Relaxed crystal structures

ZrPtGe2 (P4/nmm), relaxed in r2SCAN:
{"group": "P4/nmm", "origin": 2, "cell": {"a": 3.887, "c": 9.215}, "sites": [["Zr", "2c", 0.25, 0.25, 0.2649], ["Pt", "2a", 0.75, 0.25, 0], ["Ge", "2b", 0.75, 0.25, 0.5], ["Ge", "2c", 0.25, 0.25, 0.8123]]}

ZrNiGe2 (P4/nmm), relaxed in PBEsol:
{"group": "P4/nmm", "origin": 2, "cell": {"a": 3.775, "c": 8.85}, "sites": [["Zr", "2c", 0.25, 0.25, 0.2549], ["Ni", "2a", 0.75, 0.25, 0], ["Ge", "2b", 0.75, 0.25, 0.5], ["Ge", "2c", 0.25, 0.25, 0.8377]]}

NaCaRh4Ge4 (P4/mmm), relaxed in r2SCAN:
{"group": "P4/mmm", "cell": {"a": 4.133, "c": 10.393}, "sites": [["Na", "1a", 0, 0, 0], ["Ca", "1d", 0.5, 0.5, 0.5], ["Rh", "4i", 0, 0.5, 0.2511], ["Ge", "2g", 0, 0, 0.3728], ["Ge", "2h", 0.5, 0.5, 0.1267]]}

LaMgNi2Ge2 (P-3m1), relaxed in r2SCAN:
{"group": "P-3m1", "cell": {"a": 4.169, "c": 7.038}, "sites": [["La", "1a", 0, 0, 0], ["Mg", "1b", 0, 0, 0.5], ["Ni", "2d", "1/3", "2/3", 0.3556], ["Ge", "2d", "1/3", "2/3", 0.7099]]}

LiCaIr4Ge4 (P4/mmm), relaxed in r2SCAN:
{"group": "P4/mmm", "cell": {"a": 4.136, "c": 10.247}, "sites": [["Li", "1a", 0, 0, 0], ["Ca", "1d", 0.5, 0.5, 0.5], ["Ir", "4i", 0, 0.5, 0.2482], ["Ge", "2g", 0, 0, 0.3732], ["Ge", "2h", 0.5, 0.5, 0.1211]]}

ScMgNi2Ge2 (P21/m), no spin, relaxed in r2SCAN:
{"group": "P2_1/m", "cell": {"a": 6.401, "b": 4.022, "c": 7.06, "beta": 87.59}, "sites": [["Sc", "2e", 0.0014, 0.25, 0.7023], ["Mg", "2e", 0.5027, 0.25, 0.8093], ["Ni", "2e", 0.1793, 0.25, 0.07], ["Ni", "2e", 0.6572, 0.25, 0.4342], ["Ge", "2e", 0.7948, 0.25, 0.1016], ["Ge", "2e", 0.2869, 0.25, 0.3922]]}
